Relaxed structures from a DFT study of the recoil ejection of SiH3 from the surface of Si(110), with one H on each top Si atom, then modified (added H: 4.8 per nm²)

They can include metastable forms, forms that only their symmetry keeps from distorting, and reference structures, such as a clean host or a free molecule. Many lattices were held, and may come from another functional. Learned potentials proposed many of the starting structures, and made any amorphous part.

A slab (30 H and 60 Si atoms), relaxed in r2SCAN with the first 24 atoms held:
90
Lattice="11.531 0 0 0 10.8715 0 0 0 25.9" pbc="T T F"
H 0 0.874 2
H 3.844 0.874 2
H 7.687 0.874 2
H 1.922 3.203 2
H 5.766 3.203 2
H 9.609 3.203 2
H 0 6.309 2
H 3.844 6.309 2
H 7.687 6.309 2
H 1.922 8.639 2
H 5.766 8.639 2
H 9.609 8.639 2
Si 0 0 3.214
Si 3.844 0 3.214
Si 7.687 0 3.214
Si 1.922 4.077 3.214
Si 5.766 4.077 3.214
Si 9.609 4.077 3.214
Si 0 5.436 3.214
Si 3.844 5.436 3.214
Si 7.687 5.436 3.214
Si 1.922 9.513 3.214
Si 5.766 9.513 3.214
Si 9.609 9.513 3.214
Si -0.001 1.356 5.13
Si 3.842 1.364 5.12
Si 7.688 1.357 5.135
Si 1.917 2.719 5.129
Si 5.767 2.718 5.125
Si 9.61 2.718 5.13
Si 0.001 6.795 5.13
Si 3.841 6.797 5.126
Si 7.691 6.793 5.13
Si 5.768 8.149 5.122
Si 1.921 8.156 5.137
Si 9.61 8.154 5.131
Si 1.916 4.079 7.047
Si 5.764 4.085 7.038
Si 9.615 4.079 7.048
Si 3.837 5.434 7.04
Si 5.766 9.508 7.037
Si 3.846 10.866 7.024
Si 7.693 5.435 7.051
Si 11.529 5.448 7.058
Si 1.924 9.515 7.064
Si 9.609 9.509 7.053
Si 0.001 10.87 7.052
Si 7.687 10.865 7.056
Si 3.852 1.374 8.913
Si 5.767 2.724 8.949
Si 5.757 8.116 8.927
Si 0.011 1.358 8.97
Si 7.684 1.368 8.965
Si 1.926 2.72 8.967
Si 9.613 2.713 8.961
Si 0.005 6.813 8.983
Si 3.834 6.777 8.966
Si 7.692 6.786 8.978
Si 1.94 8.168 8.998
Si 9.598 8.166 8.985
H 3.874 0.491 10.116
H 5.733 8.971 10.145
Si 11.517 0 10.883
Si 1.918 4.08 10.883
Si 5.766 4.074 10.862
Si 9.604 4.078 10.87
Si 3.844 5.418 10.88
Si 7.682 5.424 10.897
Si 11.521 5.416 10.877
Si 9.574 9.559 10.882
Si 7.801 0.214 11.004
Si 1.699 9.277 11.071
H 6.496 10.509 11.411
H 1.044 8.207 11.884
H 8.18 1.214 12.04
H 11.502 0.877 12.093
H 1.92 3.2 12.09
H 5.77 3.198 12.073
H 9.629 3.232 12.098
H 11.49 6.237 12.121
H 3.856 6.304 12.086
H 9.627 8.699 12.101
H 4.692 9.175 12.259
H 3.718 0.505 12.478
Si 3.437 9.922 12.513
H 6.948 7.993 12.656
Si 7.523 6.646 12.9
H 8.843 6.792 13.561
H 6.615 5.908 13.817
H 2.953 9.572 13.873
